Relaxed structures: Fm-3m Cu(110) on Cm AlGa3N4(010) [wurtzite (11-20)]

12 cells of Cu(110) on 2 of AlGa3N4(010), with [1-10] along [101]; the film is strained by +2.3% and +1.8% in the plane and −1.2% along its normal. The learned potential PET-MAD placed the film on the substrate, for up to three pairs of terminations. DFT then relaxed up to 6 Å on each side of the interface, with the rest of the substrate held and the rest of the film rigid, and the same atoms of each slab alone.

The interface (Al24Cu120Ga72N96), relaxed in r2SCAN+rVV10:
312
Lattice="0.0009 10.2742 0 -10.9508 0 0 0 0 43.2" pbc="T T F"
N -10.074 0.645 6.525
N -4.598 0.645 6.525
N -8.195 3.216 6.633
N -2.72 3.216 6.633
N -10.047 5.853 6.568
N -4.572 5.853 6.568
N -8.239 8.364 6.581
N -2.763 8.364 6.581
Ga -9.868 2.449 6.79
Ga -4.393 2.449 6.79
Ga -8.413 5.029 6.775
Ga -2.938 5.029 6.775
Al -9.858 7.612 6.809
Al -4.383 7.612 6.809
Ga -8.393 10.172 6.778
Ga -2.918 10.172 6.778
Ga -5.501 0.002 8.094
Ga -0.025 0.002 8.094
N -7.305 0.691 8.134
N -1.829 0.691 8.134
Al -7.286 2.589 8.126
Al -1.81 2.589 8.126
N -5.515 3.203 8.144
N -0.04 3.203 8.144
Ga -5.489 5.155 8.094
Ga -0.014 5.155 8.094
N -7.301 5.781 8.136
N -1.826 5.781 8.136
Ga -7.281 7.72 8.105
Ga -1.806 7.72 8.105
N -10.914 8.324 8.159
N -5.439 8.324 8.159
N -10.051 0.633 9.714
N -4.576 0.633 9.714
N -8.167 3.173 9.733
N -2.692 3.173 9.733
Ga -8.22 5.136 9.745
Ga -2.744 5.136 9.745
N -10.042 5.814 9.719
N -4.567 5.814 9.719
N -8.237 8.336 9.727
N -2.762 8.336 9.727
Ga -8.213 0.014 9.751
Ga -2.738 0.014 9.751
Ga -10.031 2.582 9.752
Ga -4.556 2.582 9.752
Al -10.029 7.716 9.751
Al -4.553 7.716 9.751
N -7.292 0.689 11.308
N -1.817 0.689 11.308
Al -7.297 2.587 11.308
Al -1.822 2.587 11.308
N -5.51 3.205 11.308
N -0.035 3.205 11.308
Ga -10.941 5.158 11.308
Ga -5.465 5.158 11.308
N -7.299 5.774 11.308
N -1.823 5.774 11.308
Ga -7.298 7.718 11.308
Ga -1.823 7.718 11.308
N -10.909 8.312 11.308
N -5.434 8.312 11.308
Ga -5.475 10.273 11.308
Ga 0.001 10.273 11.308
Ga -8.204 0.021 12.889
Ga -2.728 0.021 12.889
N -10.037 0.637 12.889
N -4.562 0.637 12.889
Ga -10.037 2.581 12.889
Ga -4.561 2.581 12.889
N -8.172 3.175 12.889
N -2.697 3.175 12.889
Ga -8.213 5.136 12.889
Ga -2.737 5.136 12.889
N -10.03 5.827 12.889
N -4.554 5.827 12.889
Al -10.035 7.724 12.889
Al -4.559 7.724 12.889
N -8.247 8.342 12.889
N -2.772 8.342 12.889
N -7.292 0.689 14.469
N -1.817 0.689 14.469
Al -7.297 2.587 14.469
Al -1.822 2.587 14.469
N -5.51 3.205 14.469
N -0.035 3.205 14.469
Ga -10.941 5.158 14.469
Ga -5.465 5.158 14.469
N -7.299 5.774 14.469
N -1.823 5.774 14.469
Ga -7.298 7.718 14.469
Ga -1.823 7.718 14.469
N -10.909 8.312 14.469
N -5.434 8.312 14.469
Ga -5.475 10.273 14.469
Ga 0.001 10.273 14.469
Ga -8.204 0.021 16.05
Ga -2.728 0.021 16.05
N -10.037 0.637 16.05
N -4.562 0.637 16.05
Ga -10.037 2.581 16.05
Ga -4.561 2.581 16.05
N -8.172 3.175 16.05
N -2.697 3.175 16.05
Ga -8.213 5.136 16.05
Ga -2.737 5.136 16.05
N -10.03 5.827 16.05
N -4.554 5.827 16.05
Al -10.035 7.724 16.05
Al -4.559 7.724 16.05
N -8.247 8.342 16.05
N -2.772 8.342 16.05
N -7.292 0.689 17.631
N -1.817 0.689 17.631
Al -7.297 2.587 17.631
Al -1.822 2.587 17.631
N -5.51 3.205 17.631
N -0.035 3.205 17.631
Ga -10.941 5.158 17.631
Ga -5.465 5.158 17.631
N -7.299 5.774 17.631
N -1.823 5.774 17.631
Ga -7.298 7.718 17.631
Ga -1.823 7.718 17.631
N -10.909 8.312 17.631
N -5.434 8.312 17.631
Ga -5.475 10.273 17.631
Ga 0.001 10.273 17.631
Ga -8.202 0.023 19.212
Ga -2.731 0.022 19.204
N -10.032 0.64 19.21
N -4.564 0.641 19.213
Ga -10.035 2.581 19.2
Ga -4.563 2.584 19.211
N -8.175 3.182 19.203
N -2.706 3.182 19.203
Ga -8.21 5.141 19.215
Ga -2.739 5.139 19.205
N -10.024 5.825 19.21
N -4.557 5.826 19.215
Al -10.033 7.724 19.202
Al -4.559 7.727 19.21
N -8.244 8.346 19.21
N -2.774 8.347 19.209
Ga -10.948 -0.001 20.786
Ga -5.484 0.005 20.786
N -7.3 0.69 20.799
N -1.81 0.69 20.773
Al -7.291 2.59 20.766
Al -1.823 2.587 20.768
N -5.501 3.209 20.797
N -0.04 3.211 20.766
Ga -10.94 5.157 20.783
Ga -5.476 5.158 20.785
N -7.306 5.781 20.806
N -1.816 5.782 20.774
Ga -7.29 7.723 20.78
Ga -1.827 7.722 20.784
N -10.923 8.318 20.763
N -5.434 8.322 20.788
Ga -10.042 2.586 22.343
N -8.214 3.207 22.318
N -4.52 5.852 22.35
Al -10.054 7.727 22.341
N -8.293 8.368 22.339
Ga -8.217 0.028 22.405
Ga -2.716 0.019 22.356
N -10.038 0.658 22.377
N -4.522 0.669 22.352
Ga -4.544 2.596 22.402
N -2.698 3.203 22.352
Ga -8.224 5.149 22.41
Ga -2.726 5.148 22.354
N -10.031 5.837 22.376
Al -4.563 7.74 22.391
N -2.78 8.358 22.374
Al -7.274 2.561 23.765
Ga -7.351 7.696 23.841
N -10.937 8.376 23.831
N -5.547 8.377 23.841
Ga -0.068 0.01 23.931
N -1.829 0.741 23.875
N -7.217 0.752 23.87
Al -1.727 2.581 23.852
N -0.011 3.249 23.871
N -5.586 3.283 23.865
Ga -5.436 5.152 23.853
Ga -0.051 5.163 23.929
N -7.245 5.824 23.915
N -1.843 5.807 23.899
Ga -1.773 7.722 23.927
Ga -5.449 10.255 23.853
Cu -2.768 0.916 25.602
Cu -10.031 3.46 25.607
Cu -2.785 6.022 25.612
Cu -10.011 8.592 25.581
Cu -6.559 0.889 25.784
Cu -9.926 0.969 25.842
Cu -6.224 3.435 25.795
Cu -2.846 3.533 25.846
Cu -6.543 6.002 25.809
Cu -9.921 6.11 25.846
Cu -6.217 8.577 25.77
Cu -2.862 8.68 25.842
Cu -8.198 2.294 26.91
Cu -0.953 2.252 26.87
Cu -0.884 4.824 26.87
Cu -4.584 4.857 26.918
Cu -8.188 7.433 26.905
Cu -0.954 7.391 26.863
Cu -8.233 9.868 26.942
Cu -4.59 10.003 26.902
Cu -0.883 9.956 26.863
Cu -4.541 2.167 26.955
Cu -8.239 4.727 26.95
Cu -4.549 7.299 26.958
Cu -2.714 0.938 28.113
Cu -10.07 3.508 28.113
Cu -2.713 6.08 28.12
Cu -10.068 8.646 28.101
Cu -10.039 0.967 28.201
Cu -6.425 0.966 28.177
Cu -6.361 3.532 28.181
Cu -2.74 3.537 28.206
Cu -10.038 6.109 28.202
Cu -6.425 6.101 28.191
Cu -6.357 8.672 28.17
Cu -2.746 8.675 28.201
Cu -4.555 2.246 29.416
Cu -0.918 2.244 29.392
Cu -8.225 2.255 29.414
Cu -8.231 4.815 29.415
Cu -4.559 4.823 29.416
Cu -0.911 4.815 29.39
Cu -8.224 7.394 29.41
Cu -4.556 7.385 29.418
Cu -0.918 7.385 29.389
Cu -8.227 9.951 29.411
Cu -4.56 9.961 29.41
Cu -0.912 9.951 29.387
Cu -10.053 0.962 30.647
Cu -6.388 0.967 30.634
Cu -2.735 0.968 30.619
Cu -10.049 3.537 30.619
Cu -6.398 3.536 30.636
Cu -2.73 3.532 30.649
Cu -10.053 6.101 30.648
Cu -6.387 6.105 30.639
Cu -2.735 6.107 30.622
Cu -10.047 8.675 30.616
Cu -6.397 8.674 30.631
Cu -2.73 8.67 30.647
Cu -8.217 2.251 31.882
Cu -4.567 2.251 31.882
Cu -0.917 2.251 31.882
Cu -8.217 4.82 31.882
Cu -4.567 4.82 31.882
Cu -0.916 4.82 31.882
Cu -8.217 7.388 31.882
Cu -4.566 7.388 31.882
Cu -0.916 7.388 31.882
Cu -8.216 9.957 31.882
Cu -4.566 9.957 31.882
Cu -0.916 9.957 31.882
Cu -10.042 0.967 33.104
Cu -6.392 0.967 33.104
Cu -2.742 0.967 33.104
Cu -10.042 3.536 33.104
Cu -6.392 3.536 33.104
Cu -2.741 3.536 33.104
Cu -10.042 6.104 33.104
Cu -6.392 6.104 33.104
Cu -2.741 6.104 33.104
Cu -10.042 8.673 33.104
Cu -6.391 8.673 33.104
Cu -2.741 8.673 33.104
Cu -8.217 2.252 34.318
Cu -4.567 2.252 34.318
Cu -0.916 2.252 34.318
Cu -8.217 4.821 34.318
Cu -4.566 4.821 34.318
Cu -0.916 4.821 34.318
Cu -8.216 7.389 34.318
Cu -4.566 7.389 34.318
Cu -0.916 7.389 34.318
Cu -8.216 9.958 34.318
Cu -4.566 9.958 34.318
Cu -0.916 9.958 34.318
Cu -10.044 0.964 35.615
Cu -6.393 0.964 35.615
Cu -2.743 0.964 35.615
Cu -10.043 3.533 35.615
Cu -6.393 3.533 35.615
Cu -2.743 3.533 35.615
Cu -10.043 6.101 35.615
Cu -6.393 6.101 35.615
Cu -2.743 6.101 35.615
Cu -10.043 8.67 35.615
Cu -6.393 8.67 35.615
Cu -2.742 8.67 35.615
Cu -8.219 2.246 36.711
Cu -4.569 2.246 36.711
Cu -0.919 2.246 36.711
Cu -8.219 4.815 36.711
Cu -4.569 4.815 36.711
Cu -0.918 4.815 36.711
Cu -8.219 7.383 36.711
Cu -4.568 7.383 36.711
Cu -0.918 7.383 36.711
Cu -8.218 9.952 36.711
Cu -4.568 9.952 36.711
Cu -0.918 9.952 36.711

The strained slab of Fm-3m Cu(110) alone (Cu120), relaxed in r2SCAN+rVV10:
120
Lattice="0.0009 10.2742 0 -10.9508 0 0 0 0 24" pbc="T T F"
Cu -10.043 0.971 6.528
Cu -6.393 0.97 6.528
Cu -2.744 0.972 6.529
Cu -10.042 3.54 6.529
Cu -6.394 3.539 6.528
Cu -2.743 3.54 6.528
Cu -10.042 6.108 6.528
Cu -6.393 6.107 6.528
Cu -2.744 6.109 6.529
Cu -10.041 8.677 6.529
Cu -6.393 8.676 6.528
Cu -2.743 8.677 6.528
Cu -8.218 2.256 7.614
Cu -4.568 2.257 7.614
Cu -0.917 2.257 7.613
Cu -8.217 4.825 7.614
Cu -4.568 4.825 7.614
Cu -0.917 4.825 7.613
Cu -8.217 7.393 7.614
Cu -4.568 7.394 7.614
Cu -0.917 7.394 7.612
Cu -8.217 9.962 7.614
Cu -4.567 9.962 7.614
Cu -0.917 9.962 7.613
Cu -10.044 0.975 8.918
Cu -6.393 0.976 8.919
Cu -2.742 0.974 8.919
Cu -10.043 3.543 8.919
Cu -6.393 3.544 8.919
Cu -2.742 3.543 8.918
Cu -10.043 6.112 8.918
Cu -6.393 6.113 8.919
Cu -2.742 6.112 8.919
Cu -10.043 8.68 8.919
Cu -6.392 8.681 8.919
Cu -2.742 8.68 8.918
Cu -8.218 2.26 10.139
Cu -4.567 2.26 10.139
Cu -0.917 2.26 10.139
Cu -8.218 4.829 10.139
Cu -4.567 4.829 10.139
Cu -0.917 4.828 10.139
Cu -8.218 7.397 10.139
Cu -4.567 7.397 10.139
Cu -0.917 7.397 10.138
Cu -8.217 9.966 10.139
Cu -4.567 9.966 10.139
Cu -0.917 9.965 10.139
Cu -10.043 0.976 11.374
Cu -6.393 0.976 11.374
Cu -2.743 0.976 11.375
Cu -10.043 3.545 11.375
Cu -6.393 3.544 11.374
Cu -2.743 3.545 11.374
Cu -10.043 6.113 11.374
Cu -6.392 6.113 11.374
Cu -2.742 6.113 11.375
Cu -10.043 8.682 11.375
Cu -6.392 8.681 11.375
Cu -2.742 8.682 11.374
Cu -8.218 2.261 12.616
Cu -4.568 2.261 12.616
Cu -0.918 2.261 12.616
Cu -8.218 4.829 12.616
Cu -4.568 4.829 12.616
Cu -0.917 4.829 12.616
Cu -8.218 7.398 12.616
Cu -4.567 7.398 12.616
Cu -0.917 7.398 12.616
Cu -8.217 9.966 12.616
Cu -4.567 9.966 12.616
Cu -0.917 9.966 12.616
Cu -10.043 0.977 13.839
Cu -6.393 0.977 13.839
Cu -2.743 0.977 13.839
Cu -10.043 3.545 13.839
Cu -6.393 3.545 13.839
Cu -2.743 3.545 13.839
Cu -10.043 6.114 13.839
Cu -6.393 6.114 13.839
Cu -2.742 6.114 13.839
Cu -10.043 8.682 13.839
Cu -6.392 8.682 13.839
Cu -2.742 8.682 13.839
Cu -8.218 2.262 15.053
Cu -4.568 2.262 15.053
Cu -0.917 2.262 15.053
Cu -8.218 4.83 15.053
Cu -4.567 4.83 15.053
Cu -0.917 4.83 15.053
Cu -8.217 7.399 15.053
Cu -4.567 7.399 15.053
Cu -0.917 7.399 15.053
Cu -8.217 9.967 15.053
Cu -4.567 9.967 15.053
Cu -0.917 9.967 15.053
Cu -10.045 0.973 16.349
Cu -6.394 0.973 16.349
Cu -2.744 0.973 16.349
Cu -10.044 3.542 16.349
Cu -6.394 3.542 16.349
Cu -2.744 3.542 16.349
Cu -10.044 6.111 16.349
Cu -6.394 6.111 16.349
Cu -2.744 6.111 16.349
Cu -10.044 8.679 16.349
Cu -6.394 8.679 16.349
Cu -2.743 8.679 16.349
Cu -8.22 2.256 17.445
Cu -4.57 2.256 17.445
Cu -0.92 2.256 17.445
Cu -8.22 4.824 17.445
Cu -4.57 4.824 17.445
Cu -0.919 4.824 17.445
Cu -8.22 7.393 17.445
Cu -4.569 7.393 17.445
Cu -0.919 7.393 17.445
Cu -8.219 9.961 17.445
Cu -4.569 9.961 17.445
Cu -0.919 9.961 17.445
